Relaxed surfaces of TiTaRe2 (Fm-3m)

Miller indices refer to the conventional cell with roughly a = 6.3 Å. A slab's termination, or an adsorbate's site, needn't be the most stable one. Unless it was free, the lattice is the bulk crystal's, which may come from another functional.

A (110) slab (14 Re, 7 Ta and 7 Ti atoms), relaxed in r2SCAN:
28
Lattice="4.452 0 0 0 6.296 0 0 0 28.2559" pbc="T T F"
Ti 0 0 7.481
Re 2.226 1.576 7.52
Ta 0 3.148 7.519
Re 2.226 4.72 7.52
Ta 2.226 0 9.679
Re 0 1.577 9.672
Ti 2.226 3.148 9.682
Re 0 4.719 9.672
Ti 0 0 11.912
Re 2.226 1.574 11.898
Ta 0 3.148 11.911
Re 2.226 4.722 11.898
Ta 2.226 0 14.128
Re 0 1.575 14.128
Ti 2.226 3.148 14.128
Re 0 4.721 14.128
Ti 0 0 16.344
Ta 0 3.148 16.345
Re 2.226 1.574 16.357
Re 2.226 4.722 16.357
Ta 2.226 0 18.576
Re 0 1.577 18.584
Ti 2.226 3.148 18.574
Re 0 4.719 18.584
Re 2.226 1.576 20.736
Ta 0 3.148 20.737
Re 2.226 4.72 20.736
Ti 0 0 20.774

A (111) slab (8 Re, 4 Ta and 4 Ti atoms), relaxed in r2SCAN with the first 6 atoms held:
16
Lattice="4.452 0 0 -2.226 3.8555 0 0 0 28.5313" pbc="T T F"
Ta 2.226 1.285 11.994
Re 0 0 12.903
Ti 0 2.57 13.811
Re 2.226 1.285 14.72
Ta 0 0 15.629
Re 0 2.57 16.538
Re 0 0 7.768
Ta 0 2.57 8.427
Re 2.226 1.285 9.122
Ti 0 0 10.193
Re 0 2.57 11.057
Ti 2.226 1.285 17.45
Re 0 0 18.357
Ta 0 2.57 19.284
Re 2.226 1.285 20.081
Ti 0 0 20.911

A (331) slab (32 Re, 16 Ta and 16 Ti atoms), relaxed in r2SCAN:
64
Lattice="4.452 0 0 0 19.4056 0 0 0 26.4552" pbc="T T F"
Ti 0 19.321 7.628
Re 2.226 17.818 7.97
Re 0 8.009 8.093
Ta 2.226 6.533 8.284
Ta 0 16.315 8.259
Re 0 5.05 8.617
Re 2.226 14.817 8.604
Ti 2.226 3.54 8.876
Ti 0 13.285 8.932
Re 0 2.058 9.274
Re 2.226 11.778 9.321
Ta 2.226 0.542 9.594
Ta 0 10.246 9.632
Re 2.226 8.684 9.885
Re 0 18.386 9.986
Ti 2.226 16.863 10.349
Ti 0 7.15 10.364
Re 2.226 5.613 10.7
Re 0 15.316 10.705
Ta 0 4.069 11.063
Ta 2.226 13.79 11.066
Re 2.226 2.562 11.409
Re 0 12.255 11.414
Ti 0 1.022 11.8
Ti 2.226 10.731 11.762
Re 0 9.208 12.13
Re 2.226 18.911 12.134
Ta 2.226 7.671 12.504
Ta 0 17.371 12.517
Re 0 6.132 12.876
Re 2.226 15.838 12.871
Ti 2.226 4.586 13.232
Ti 0 14.309 13.223
Re 0 3.057 13.584
Re 2.226 12.763 13.579
Ta 2.226 1.524 13.939
Ta 0 11.224 13.952
Re 2.226 9.687 14.325
Re 0 19.39 14.322
Ti 0 8.164 14.694
Ti 2.226 17.873 14.656
Re 2.226 6.64 15.042
Re 0 16.333 15.046
Ta 0 5.105 15.389
Ta 2.226 14.826 15.393
Re 2.226 3.579 15.75
Re 0 13.282 15.755
Ti 0 2.032 16.106
Ti 2.226 11.745 16.091
Re 2.226 0.509 16.469
Re 0 10.211 16.57
Ta 2.226 8.649 16.823
Ta 0 18.353 16.861
Re 0 7.117 17.134
Re 2.226 16.837 17.181
Ti 2.226 5.61 17.523
Ti 0 15.355 17.58
Re 2.226 13.845 17.838
Re 0 4.077 17.852
Ta 2.226 2.58 18.197
Ta 0 12.362 18.171
Re 2.226 10.886 18.362
Re 0 1.077 18.485
Ti 2.226 18.98 18.827

A (311) slab (14 Re, 7 Ta and 7 Ti atoms), relaxed in r2SCAN with the first 10 atoms held:
28
Lattice="4.452 0 0 -2.226 7.3827 0 0 0 27.7137" pbc="T T F"
Ti 0 0 11.721
Re 2.226 4.698 12.196
Ta 2.226 2.013 12.67
Re 0 6.712 13.145
Ti 0 4.027 13.62
Re 0 1.342 14.094
Ta 2.226 6.04 14.569
Re 2.226 3.356 15.043
Ti 2.226 0.671 15.518
Re 0 5.369 15.992
Re 2.227 2.59 7.753
Ti 0 6.687 7.996
Re 0 3.922 8.392
Ta 0 1.344 8.88
Re 2.227 6.005 9.268
Ti 2.226 3.358 9.956
Re 2.226 0.641 10.223
Ta 0 5.361 10.761
Re 0 2.651 11.234
Ta 0 2.684 16.45
Re 0 0.023 16.959
Ti 2.226 4.725 17.398
Re 2.226 2.021 17.951
Ta 0 6.679 18.38
Re 0 4 18.87
Ti 0 1.248 19.228
Re 2.226 5.905 19.63
Ta 2.225 3.368 20.109

A (210) slab (16 Re, 8 Ta and 8 Ti atoms), relaxed in r2SCAN with the first 12 atoms held:
32
Lattice="6.296 0 0 -3.148 7.0392 0 0 0 25.4587" pbc="T T F"
Ti 0 5.631 10.97
Ta 3.148 5.631 10.97
Re -1.574 3.52 11.673
Re 1.574 3.52 11.673
Ti 0 1.408 12.377
Ta 3.148 1.408 12.377
Re -1.574 6.335 13.081
Re 1.574 6.335 13.081
Ta 0 4.223 13.785
Ti 3.148 4.223 13.785
Re 1.574 2.112 14.489
Re 4.722 2.112 14.489
Re 1.859 2.308 7.689
Re 4.437 2.308 7.689
Ti 0 0.065 8.145
Ta 0 6.972 8.215
Re -1.68 4.886 8.778
Re 1.68 4.886 8.778
Ta 0 2.854 9.562
Ti 3.148 2.796 9.698
Re 1.572 0.679 10.23
Re 4.724 0.679 10.23
Ti 0 7.025 15.142
Ta 3.148 7.032 15.152
Re -1.576 4.916 15.928
Re 1.576 4.916 15.928
Ta 3.148 2.733 16.569
Ti 0 2.751 16.589
Re 1.558 0.636 17.268
Re 4.739 0.636 17.268
Ta 0 5.755 17.841
Ti 3.148 5.753 17.881

A (221) slab (20 Re, 10 Ta and 10 Ti atoms), relaxed in r2SCAN:
40
Lattice="4.452 0 0 0 13.3559 0 0 0 25.3934" pbc="T T F"
Re 2.226 4.322 7.744
Ta 0 2.874 8.107
Ti 2.226 9.632 8.149
Re 2.226 1.431 8.6
Re 0 8.165 8.637
Ti 0 13.322 9.021
Ta 2.226 6.677 9.056
Re 0 5.162 9.469
Re 2.226 11.882 9.568
Ta 0 10.416 10.04
Ti 2.226 3.705 10.102
Re 0 2.226 10.608
Re 2.226 8.912 10.588
Ta 2.226 0.732 11.126
Ti 0 7.439 11.101
Re 2.226 5.948 11.63
Re 0 12.633 11.63
Ta 0 4.462 12.175
Ti 2.226 11.134 12.153
Re 2.226 2.96 12.722
Re 0 9.654 12.671
Ti 0 1.48 13.24
Ta 2.226 8.152 13.219
Re 0 6.666 13.764
Re 2.226 13.337 13.763
Ti 2.226 5.175 14.292
Ta 0 11.882 14.268
Re 0 3.702 14.806
Re 2.226 10.388 14.786
Ti 0 8.909 15.292
Ta 2.226 2.198 15.353
Re 0 0.732 15.825
Re 2.226 7.451 15.924
Ta 0 5.937 16.337
Ti 2.226 12.648 16.373
Re 2.226 4.449 16.757
Re 0 11.183 16.793
Ti 0 2.982 17.244
Ta 2.226 9.74 17.286
Re 0 8.292 17.649

A (211) slab (16 Re, 8 Ta and 8 Ti atoms), relaxed in r2SCAN:
32
Lattice="4.452 0 0 0 10.905 0 0 0 23.8962" pbc="T T F"
Ti 0 0.113 7.558
Ta 0 5.581 7.579
Re 0 8.233 7.642
Re 0 2.83 7.658
Ta 2.226 1.814 8.747
Re 2.226 4.564 8.705
Ti 2.226 7.269 8.746
Re 2.226 9.986 8.692
Re 0 0.892 10.012
Ti 0 3.624 10.02
Re 0 6.346 10.017
Ta 0 9.086 10.031
Re 2.226 2.722 11.286
Ta 2.226 5.446 11.306
Re 2.226 8.172 11.294
Ti 2.226 10.898 11.291
Ta 0 1.824 12.59
Re 0 4.548 12.61
Ti 0 7.277 12.605
Re 0 10.003 12.602
Re 2.226 0.924 13.879
Ti 2.226 3.646 13.876
Re 2.226 6.378 13.884
Ta 2.226 9.089 13.865
Ti 0 0.001 15.15
Ta 0 5.456 15.149
Re 0 2.706 15.191
Re 0 8.189 15.204
Re 2.226 4.44 16.238
Ta 2.226 1.689 16.317
Ti 2.226 7.157 16.338
Re 2.226 9.942 16.254
